Relaxed surfaces of CaPd4P3 (P4/mmm)

Miller indices refer to the conventional cell with roughly a = 4.1 Å, c = 7.7 Å. A slab's termination, or an adsorbate's site, needn't be the most stable one. Unless it was free, the lattice is the bulk crystal's, which may come from another functional.

A (112) slab with O added as an adsorbate (4 Ca, 1 O, 12 P and 16 Pd atoms), relaxed in r2SCAN with the first 17 atoms held:
33
Lattice="5.8198 0 0 0 9.5953 0 0 0 23.2806" pbc="T T F"
P 0 3.414 6.148
Pd 1.35 1.52 6.791
Pd 4.47 1.52 6.791
Ca 2.91 4.303 6.822
P 0 9.072 7.078
Pd 1.347 7.088 7.403
Pd 4.473 7.088 7.403
P 0 5.131 7.491
P 2.91 1.668 8.519
Pd 1.48 9.332 8.988
Pd 4.34 9.332 8.988
P 2.91 7.282 9.146
Ca 0 2.53 9.221
Pd 1.433 5.302 9.535
Pd 4.387 5.302 9.535
P 2.91 3.404 9.832
P 0 9.497 10.948
Pd 4.379 7.579 11.228
Pd 1.498 7.633 11.271
Ca 2.932 0.786 11.536
P 0.007 5.623 11.628
Pd 1.448 3.515 11.849
Pd 4.409 3.618 11.771
P 0.035 1.611 12.281
P 2.916 7.763 13.238
Pd 1.56 5.812 13.375
Pd 4.274 5.82 13.404
P 2.899 3.852 13.721
Pd 4.251 1.867 13.914
Pd 1.588 1.688 14.058
Ca 5.774 8.532 14.321
P 3.051 9.524 14.644
O 4.057 8.997 15.711

A (112) slab with O added as an adsorbate (4 Ca, 1 O, 12 P and 16 Pd atoms), relaxed in r2SCAN with the first 17 atoms held:
33
Lattice="5.8198 0 0 0 9.5953 0 0 0 23.2806" pbc="T T F"
P 0 3.414 6.148
Pd 1.35 1.52 6.791
Pd 4.47 1.52 6.791
Ca 2.91 4.303 6.822
P 0 9.072 7.078
Pd 1.347 7.088 7.403
Pd 4.473 7.088 7.403
P 0 5.131 7.491
P 2.91 1.668 8.519
Pd 1.48 9.332 8.988
Pd 4.34 9.332 8.988
P 2.91 7.282 9.146
Ca 0 2.53 9.221
Pd 1.433 5.302 9.535
Pd 4.387 5.302 9.535
P 2.91 3.404 9.832
P 0 9.497 10.948
Pd 1.476 7.619 11.19
Pd 4.344 7.619 11.19
Ca 2.91 0.785 11.556
P 0 5.599 11.554
Pd 1.462 3.549 11.878
Pd 4.359 3.549 11.878
P 0 1.594 12.268
P 2.91 7.807 13.243
Pd 1.546 5.906 13.304
Pd 4.274 5.906 13.304
P 2.91 4.109 13.764
Pd 1.488 1.609 14.001
Pd 4.332 1.609 14.001
Ca 0 8.6 13.988
P 2.91 9.414 14.632
O 2.91 3.312 15.066

A (112) slab (4 Ca, 12 P and 16 Pd atoms), relaxed in r2SCAN with the first 17 atoms held:
32
Lattice="5.8198 0 0 0 9.5953 0 0 0 23.2806" pbc="T T F"
P 0 3.414 6.148
Pd 1.35 1.52 6.791
Pd 4.47 1.52 6.791
Ca 2.91 4.303 6.822
P 0 9.072 7.078
Pd 1.347 7.088 7.403
Pd 4.473 7.088 7.403
P 0 5.131 7.491
P 2.91 1.668 8.519
Pd 1.48 9.332 8.988
Pd 4.34 9.332 8.988
P 2.91 7.282 9.146
Ca 0 2.53 9.221
Pd 1.433 5.302 9.535
Pd 4.387 5.302 9.535
P 2.91 3.404 9.832
P 0 9.497 10.948
Pd 1.475 7.594 11.241
Pd 4.341 7.595 11.241
Ca 2.91 0.769 11.567
P 0.002 5.618 11.636
Pd 1.433 3.565 11.794
Pd 4.386 3.565 11.793
P 0 1.631 12.266
P 2.91 7.769 13.283
Pd 1.567 5.809 13.377
Pd 4.258 5.811 13.377
P 2.912 3.827 13.715
Pd 1.56 1.783 13.995
Pd 4.262 1.78 13.995
Ca 5.818 8.598 13.953
P 2.91 9.479 14.633

A (112) slab (4 Ca, 12 P and 16 Pd atoms), relaxed in HSE06+D4 with the first 17 atoms held:
32
Lattice="5.8198 0 0 0 9.5953 0 0 0 23.2806" pbc="T T F"
P 0 3.414 6.148
Pd 1.35 1.52 6.791
Pd 4.47 1.52 6.791
Ca 2.91 4.303 6.822
P 0 9.072 7.078
Pd 1.347 7.088 7.403
Pd 4.473 7.088 7.403
P 0 5.131 7.491
P 2.91 1.668 8.519
Pd 1.48 9.332 8.988
Pd 4.34 9.332 8.988
P 2.91 7.282 9.146
Ca 0 2.53 9.221
Pd 1.433 5.302 9.535
Pd 4.387 5.302 9.535
P 2.91 3.404 9.832
P 0 9.497 10.948
Pd 1.459 7.601 11.189
Pd 4.361 7.601 11.189
Ca 2.91 0.753 11.524
P 0 5.619 11.572
Pd 1.424 3.542 11.741
Pd 4.395 3.542 11.741
P 0 1.612 12.236
P 2.91 7.753 13.187
Pd 1.576 5.805 13.277
Pd 4.244 5.805 13.277
P 2.91 3.847 13.602
Pd 1.57 1.791 13.914
Pd 4.25 1.791 13.914
Ca 0 8.614 13.882
P 2.91 9.464 14.508

A (112) slab with O added as an adsorbate (4 Ca, 1 O, 12 P and 16 Pd atoms), relaxed in HSE06+D4 with the first 17 atoms held:
33
Lattice="5.8198 0 0 0 9.5953 0 0 0 23.2806" pbc="T T F"
P 0 3.414 6.148
Pd 1.35 1.52 6.791
Pd 4.47 1.52 6.791
Ca 2.91 4.303 6.822
P 0 9.072 7.078
Pd 1.347 7.088 7.403
Pd 4.473 7.088 7.403
P 0 5.131 7.491
P 2.91 1.668 8.519
Pd 1.48 9.332 8.988
Pd 4.34 9.332 8.988
P 2.91 7.282 9.146
Ca 0 2.53 9.221
Pd 1.433 5.302 9.535
Pd 4.387 5.302 9.535
P 2.91 3.404 9.832
P 0 9.497 10.948
Pd 1.464 7.633 11.238
Pd 4.387 7.591 11.164
Ca 2.922 0.773 11.488
P 5.813 5.619 11.56
Pd 4.409 3.591 11.716
Pd 1.436 3.474 11.783
P 0.024 1.59 12.251
P 2.906 7.745 13.147
Pd 1.561 5.782 13.276
Pd 4.248 5.807 13.293
P 2.898 3.84 13.601
Pd 4.242 1.869 13.851
Pd 1.596 1.683 13.988
Ca 5.758 8.538 14.227
P 3.052 9.498 14.522
O 4.025 8.96 15.605
